Relaxed structures from a DFT study of these cases:
- trimethylaluminium adsorbed on a full inhibitor layer of bis(dimethylamino)dimethylsilane (bound by SiMe2(NMe2)2 → SiC4H12N* + C2H6N*; 1.3 per nm²) on bare W(110)
- the reaction [C2H6N]* + AlMe3 → Me* + [C2H6N]AlMe2 (AlMe3 = trimethylaluminium) at a full inhibitor layer of bis(dimethylamino)dimethylsilane (bound by SiMe2(NMe2)2 → SiC4H12N* + C2H6N*; 1.3 per nm²) on bare W(110)
- the reaction AlMe3 → AlMe2* + Me* (AlMe3 = trimethylaluminium) at a full inhibitor layer of bis(dimethylamino)dimethylsilane (bound by SiMe2(NMe2)2 → SiC4H12N* + C2H6N*; 1.3 per nm²) on bare W(110)
- the reaction AlMe3 → C3H8Al* + H* (by C-H scission; AlMe3 = trimethylaluminium) at a full inhibitor layer of bis(dimethylamino)dimethylsilane (bound by SiMe2(NMe2)2 → SiC4H12N* + C2H6N*; 1.3 per nm²) on bare W(110)
- trimethylaluminium adsorbed on a full inhibitor layer of bis(dimethylamino)dimethylsilane (bound by SiMe2(NMe2)2 → SiC4H12N* + C2H6N*; 1.3 per nm²), less one molecule per cell, on bare W(110)
- the reaction AlMe3 → AlMe2* + Me* (AlMe3 = trimethylaluminium) at a full inhibitor layer of bis(dimethylamino)dimethylsilane (bound by SiMe2(NMe2)2 → SiC4H12N* + C2H6N*; 1.3 per nm²), less one molecule per cell, on bare W(110)

They can include metastable forms and reference structures, such as a clean host or a free molecule. Learned potentials proposed many of the starting structures, and made any amorphous part.

A slab (AlC9H27N2SiW84), relaxed in r2SCAN+rVV10 with the first 42 atoms held:
124
Lattice="12.9382 0 0 -5.9863 11.47 0 0 0 25" pbc="T T F"
W 3.862 0.273 6
W 11.586 0.819 6
W 6.373 1.365 6
W 1.159 1.912 6
W 8.883 2.458 6
W 3.669 3.004 6
W -1.545 3.55 6
W 6.179 4.096 6
W 0.965 4.643 6
W 8.69 5.189 6
W 3.476 5.735 6
W -1.738 6.281 6
W 5.986 6.827 6
W 0.772 7.374 6
W 8.497 7.92 6
W 3.283 8.466 6
W -1.931 9.012 6
W 5.793 9.558 6
W 0.579 10.104 6
W -4.635 10.651 6
W 3.09 11.197 6
W 0 0 8.235
W 7.724 0.546 8.235
W 2.51 1.092 8.235
W 10.235 1.639 8.235
W 5.021 2.185 8.235
W -0.193 2.731 8.235
W 7.531 3.277 8.235
W 2.317 3.823 8.235
W 10.042 4.37 8.235
W 4.828 4.916 8.235
W -0.386 5.462 8.235
W 7.338 6.008 8.235
W 2.124 6.554 8.235
W -3.09 7.101 8.235
W 4.635 7.647 8.235
W -0.579 8.193 8.235
W 7.145 8.739 8.235
W 1.931 9.285 8.235
W -3.283 9.832 8.235
W 4.441 10.378 8.235
W -0.772 10.924 8.235
W 3.862 0.268 10.47
W 11.576 0.804 10.477
W 6.377 1.37 10.484
W 1.168 1.917 10.471
W 8.876 2.439 10.473
W 3.668 2.996 10.468
W -1.545 3.563 10.452
W 6.188 4.105 10.477
W 0.966 4.627 10.482
W 8.684 5.184 10.468
W 3.464 5.724 10.478
W -1.731 6.294 10.457
W 5.987 6.839 10.464
W 0.776 7.367 10.478
W 8.485 7.911 10.478
W 3.298 8.48 10.466
W -1.93 9.019 10.459
W 5.794 9.561 10.471
W 0.57 10.109 10.48
W -4.638 10.65 10.47
W 3.081 11.192 10.492
W 0.015 0.005 12.617
W 2.508 1.085 12.629
W 10.249 1.651 12.591
W 5.003 2.182 12.612
W -0.186 2.725 12.64
W 10.083 4.384 12.572
W 4.816 4.911 12.569
W 2.154 6.583 12.602
W -3.103 7.1 12.589
W 4.65 7.657 12.61
W 7.143 8.72 12.633
W -3.291 9.816 12.623
W -0.777 10.909 12.618
W 7.713 0.585 12.746
W 7.493 3.304 12.69
W -0.402 5.511 12.716
W 7.381 6.004 12.731
W -0.557 8.188 12.689
W 1.94 9.292 12.658
W 2.31 3.798 12.778
W 4.46 10.391 12.795
N 7.485 4.638 14.463
C -0.286 6.748 14.639
H 7.563 1.461 14.744
H 3.477 3.928 14.726
H -0.565 7.866 14.692
H 9.618 4.655 14.775
Al 0.586 3.96 14.888
H 5.387 4.714 14.854
Si 2.54 10.422 14.871
N 4.378 10.543 15.064
H 10.49 1.191 15.223
H 0.648 6.758 15.214
C 2.563 4.098 15.325
C 8.668 4.65 15.337
H -1.081 6.336 15.274
C 7.782 0.615 15.447
C 6.339 4.604 15.386
H 4.567 8.451 15.375
H 11.988 0.325 15.559
H 6.055 9.383 15.598
C 10.902 0.29 15.691
H 2.7 5.072 15.805
C 4.974 9.387 15.765
H 6.826 0.391 15.924
H 6.294 3.653 15.935
H 8.676 3.763 15.984
H 8.691 5.551 15.963
H 2.603 3.303 16.08
H 6.401 5.431 16.105
H 8.459 1.069 16.177
H 2.327 8.267 16.167
H 0.871 9.262 16.266
C 1.962 9.288 16.274
H -1.448 3.936 16.484
C -0.365 3.858 16.608
H 10.669 0.307 16.765
H 4.77 9.444 16.841
H -0.159 2.895 17.089
H 2.289 9.683 17.243
H -0.044 4.638 17.306

A slab (AlC9H27N2SiW84), relaxed in r2SCAN+rVV10 with the first 42 atoms held:
124
Lattice="12.9382 0 0 -5.9863 11.47 0 0 0 25" pbc="T T F"
W 3.862 0.273 6
W 11.586 0.819 6
W 6.373 1.365 6
W 1.159 1.912 6
W 8.883 2.458 6
W 3.669 3.004 6
W -1.545 3.55 6
W 6.179 4.096 6
W 0.965 4.643 6
W 8.69 5.189 6
W 3.476 5.735 6
W -1.738 6.281 6
W 5.986 6.827 6
W 0.772 7.374 6
W 8.497 7.92 6
W 3.283 8.466 6
W -1.931 9.012 6
W 5.793 9.558 6
W 0.579 10.104 6
W -4.635 10.651 6
W 3.09 11.197 6
W 0 0 8.235
W 7.724 0.546 8.235
W 2.51 1.092 8.235
W 10.235 1.639 8.235
W 5.021 2.185 8.235
W -0.193 2.731 8.235
W 7.531 3.277 8.235
W 2.317 3.823 8.235
W 10.042 4.37 8.235
W 4.828 4.916 8.235
W -0.386 5.462 8.235
W 7.338 6.008 8.235
W 2.124 6.554 8.235
W -3.09 7.101 8.235
W 4.635 7.647 8.235
W -0.579 8.193 8.235
W 7.145 8.739 8.235
W 1.931 9.285 8.235
W -3.283 9.832 8.235
W 4.441 10.378 8.235
W -0.772 10.924 8.235
W 3.859 0.271 10.47
W 11.575 0.802 10.473
W 6.379 1.371 10.484
W 1.169 1.92 10.472
W 8.879 2.441 10.474
W 3.668 2.996 10.466
W -1.537 3.568 10.465
W 6.189 4.105 10.477
W 0.965 4.632 10.489
W 8.685 5.185 10.475
W 3.464 5.722 10.475
W -1.738 6.283 10.455
W 5.989 6.838 10.465
W 0.771 7.36 10.473
W 8.488 7.912 10.481
W 3.298 8.479 10.465
W -1.929 9.014 10.463
W 5.793 9.558 10.471
W 0.578 10.118 10.468
W -4.639 10.648 10.471
W 3.081 11.191 10.49
W 2.51 1.091 12.629
W 10.247 1.649 12.59
W 5.004 2.18 12.616
W -0.183 2.721 12.624
W 10.079 4.387 12.578
W 4.813 4.913 12.566
W 2.137 6.582 12.598
W -3.084 7.105 12.61
W 4.65 7.65 12.605
W -0.587 8.214 12.602
W 7.146 8.714 12.64
W 1.919 9.287 12.647
W -3.299 9.818 12.628
W -0.781 10.928 12.616
W -5.973 11.468 12.609
W 7.488 3.303 12.692
W 7.391 6.006 12.728
W 7.715 0.583 12.75
W 2.312 3.8 12.788
W -0.379 5.484 12.783
W 4.459 10.382 12.788
N 7.483 4.639 14.463
H 7.587 1.457 14.746
H 3.449 3.95 14.684
H 9.615 4.578 14.785
Al 0.535 4.023 14.926
H 5.385 4.765 14.851
H -0.213 7.052 14.941
Si 2.519 10.401 14.866
C -0.324 5.981 15.137
N 4.357 10.49 15.054
H 10.516 1.131 15.22
C 2.537 4.08 15.304
C 8.664 4.639 15.341
H 4.514 8.393 15.347
C 7.795 0.605 15.448
C 6.333 4.612 15.382
H 11.998 0.233 15.537
H -1.301 5.83 15.599
H 6.017 9.302 15.584
C 10.913 0.222 15.681
C 4.935 9.319 15.747
H 2.695 5.034 15.818
H 6.837 0.398 15.93
H 6.259 3.651 15.909
H 8.718 5.562 15.933
H 0.426 5.861 15.945
H 2.605 3.253 16.018
H 8.637 3.776 16.02
H 6.415 5.422 16.118
H 2.245 8.221 16.102
H 8.483 1.047 16.174
C 1.913 9.249 16.242
H 0.821 9.255 16.226
H -1.4 3.103 16.393
C -0.31 3.138 16.478
H 0.05 2.113 16.595
H 10.695 0.243 16.758
H 4.727 9.37 16.823
H 2.247 9.606 17.223
H -0.068 3.676 17.401

A slab (AlC9H27N2SiW84), relaxed in r2SCAN+rVV10 with the first 42 atoms held:
124
Lattice="12.9382 0 0 -5.9863 11.47 0 0 0 25" pbc="T T F"
W 3.862 0.273 6
W 11.586 0.819 6
W 6.373 1.365 6
W 1.159 1.912 6
W 8.883 2.458 6
W 3.669 3.004 6
W -1.545 3.55 6
W 6.179 4.096 6
W 0.965 4.643 6
W 8.69 5.189 6
W 3.476 5.735 6
W -1.738 6.281 6
W 5.986 6.827 6
W 0.772 7.374 6
W 8.497 7.92 6
W 3.283 8.466 6
W -1.931 9.012 6
W 5.793 9.558 6
W 0.579 10.104 6
W -4.635 10.651 6
W 3.09 11.197 6
W 0 0 8.235
W 7.724 0.546 8.235
W 2.51 1.092 8.235
W 10.235 1.639 8.235
W 5.021 2.185 8.235
W -0.193 2.731 8.235
W 7.531 3.277 8.235
W 2.317 3.823 8.235
W 10.042 4.37 8.235
W 4.828 4.916 8.235
W -0.386 5.462 8.235
W 7.338 6.008 8.235
W 2.124 6.554 8.235
W -3.09 7.101 8.235
W 4.635 7.647 8.235
W -0.579 8.193 8.235
W 7.145 8.739 8.235
W 1.931 9.285 8.235
W -3.283 9.832 8.235
W 4.441 10.378 8.235
W -0.772 10.924 8.235
W 3.677 2.997 10.447
W 3.854 0.271 10.471
W 11.584 0.818 10.492
W 6.382 1.369 10.482
W 1.159 1.913 10.474
W 8.882 2.438 10.474
W -1.528 3.565 10.492
W 6.189 4.102 10.476
W 0.955 4.629 10.487
W 8.686 5.178 10.475
W 3.472 5.737 10.458
W -1.741 6.284 10.454
W 5.991 6.834 10.471
W 0.771 7.362 10.47
W 8.49 7.91 10.479
W 3.297 8.476 10.467
W -1.93 9.017 10.463
W 5.79 9.559 10.467
W 0.575 10.119 10.464
W -4.639 10.649 10.473
W 3.085 11.192 10.488
W 2.514 1.085 12.637
W 10.225 1.646 12.591
W 4.992 2.185 12.611
W 2.354 3.798 12.602
W 10.051 4.372 12.584
W 4.8 4.913 12.587
W 2.139 6.568 12.617
W -3.095 7.102 12.597
W 4.648 7.643 12.604
W -0.595 8.227 12.609
W 7.15 8.71 12.641
W 1.905 9.279 12.63
W -3.299 9.825 12.632
W -0.786 10.928 12.622
W -5.968 11.438 12.605
W 7.713 0.574 12.747
W 7.481 3.3 12.7
W 7.377 6.001 12.726
W -0.17 2.721 12.795
W -0.391 5.511 12.754
W 4.46 10.377 12.788
N 7.409 4.633 14.466
H -0.719 1.871 14.666
H 7.656 1.446 14.75
Al 0.868 4.323 14.839
H 9.524 4.546 14.818
H 5.283 4.639 14.818
Si 2.431 10.337 14.872
C -0.546 5.912 15.14
N 4.269 10.301 15.069
H -1.629 5.842 15.215
H -0.254 6.96 15.232
H 4.278 8.181 15.215
C -0.262 2.684 15.283
H 10.534 0.895 15.402
C 6.24 4.609 15.362
C 8.574 4.66 15.365
C 7.803 0.583 15.45
H 5.837 8.97 15.541
C 4.756 9.049 15.682
H 5.978 11.359 15.688
C 4.891 11.41 15.801
H 6.829 0.435 15.92
H 0.429 2.137 15.931
H -1.105 3.075 15.863
H 8.636 5.607 15.915
H 6.216 3.687 15.958
H 6.256 5.475 16.036
H 3.044 3.78 16.112
H 8.521 3.829 16.082
H -0.203 5.485 16.106
H 2.009 8.187 16.129
H 8.504 0.985 16.186
C 2.265 4.538 16.226
H 2.749 5.516 16.155
C 1.737 9.235 16.249
H 0.647 9.306 16.211
H 4.525 9.03 16.755
H 4.645 11.359 16.871
H 1.844 4.436 17.234
H 2.069 9.58 17.235

A slab (AlC9H27N2SiW84), relaxed in r2SCAN+rVV10 with the first 42 atoms held:
124
Lattice="12.9382 0 0 -5.9863 11.47 0 0 0 25" pbc="T T F"
W 3.862 0.273 6
W 11.586 0.819 6
W 6.373 1.365 6
W 1.159 1.912 6
W 8.883 2.458 6
W 3.669 3.004 6
W -1.545 3.55 6
W 6.179 4.096 6
W 0.965 4.643 6
W 8.69 5.189 6
W 3.476 5.735 6
W -1.738 6.281 6
W 5.986 6.827 6
W 0.772 7.374 6
W 8.497 7.92 6
W 3.283 8.466 6
W -1.931 9.012 6
W 5.793 9.558 6
W 0.579 10.104 6
W -4.635 10.651 6
W 3.09 11.197 6
W 0 0 8.235
W 7.724 0.546 8.235
W 2.51 1.092 8.235
W 10.235 1.639 8.235
W 5.021 2.185 8.235
W -0.193 2.731 8.235
W 7.531 3.277 8.235
W 2.317 3.823 8.235
W 10.042 4.37 8.235
W 4.828 4.916 8.235
W -0.386 5.462 8.235
W 7.338 6.008 8.235
W 2.124 6.554 8.235
W -3.09 7.101 8.235
W 4.635 7.647 8.235
W -0.579 8.193 8.235
W 7.145 8.739 8.235
W 1.931 9.285 8.235
W -3.283 9.832 8.235
W 4.441 10.378 8.235
W -0.772 10.924 8.235
W 3.874 0.257 10.44
W 11.586 0.805 10.488
W 6.383 1.377 10.486
W 1.164 1.922 10.469
W 8.879 2.444 10.472
W 3.674 2.995 10.464
W -1.552 3.555 10.459
W 6.191 4.104 10.48
W 0.958 4.628 10.49
W 8.676 5.182 10.48
W 3.462 5.717 10.474
W -1.741 6.277 10.469
W 5.986 6.838 10.467
W 0.776 7.37 10.463
W 8.489 7.911 10.482
W 3.301 8.48 10.471
W -1.931 9.008 10.461
W 5.795 9.564 10.478
W 0.58 10.115 10.468
W -4.638 10.643 10.469
W 3.082 11.192 10.485
W 2.567 1.053 12.581
W 10.199 1.605 12.599
W 5.005 2.181 12.615
W 10.091 4.342 12.617
W 4.809 4.909 12.574
W -0.376 5.511 12.648
W 2.102 6.583 12.603
W -3.094 7.103 12.627
W 4.635 7.653 12.605
W -0.595 8.201 12.626
W 7.138 8.723 12.634
W 1.908 9.273 12.64
W -3.303 9.813 12.642
W -0.802 10.927 12.601
W 0.011 0.013 12.662
W 7.699 0.579 12.742
W -0.239 2.719 12.668
W 7.521 3.326 12.72
W 7.364 6.014 12.73
W 2.319 3.811 12.813
W 4.451 10.39 12.802
C -1.163 4.214 14.319
N 7.235 4.706 14.489
H -0.66 3.22 14.631
H 5.098 4.34 14.609
H 7.515 1.436 14.751
Al 1.511 2.018 14.752
H 10.762 4.109 14.76
H 2.712 4.884 14.763
H -0.634 4.979 14.925
Si 2.476 10.399 14.86
H 9.199 5.211 15.091
N 4.309 10.495 15.074
C 2.263 3.966 15.198
C 5.976 4.604 15.239
H 10.426 1.133 15.26
H 4.483 8.399 15.353
C 7.727 0.587 15.453
C 8.26 4.89 15.537
H 11.919 0.256 15.6
H 5.973 9.32 15.621
C 10.835 0.228 15.722
H 1.417 4.328 15.79
H 5.76 5.531 15.781
C 4.889 9.326 15.767
H 6.767 0.361 15.92
H 3.032 3.576 15.873
H 6.015 3.768 15.955
H 8.409 3.959 16.1
H 2.199 8.194 16.055
H 8.399 1.034 16.19
H 7.949 5.675 16.237
H 0.761 9.206 16.151
C 1.852 9.216 16.199
H 1.039 0.306 16.627
C 1.209 1.384 16.595
H 10.595 0.232 16.794
H 4.663 9.365 16.84
H 0.352 1.877 17.068
H 2.085 1.599 17.214
H 2.154 9.567 17.193
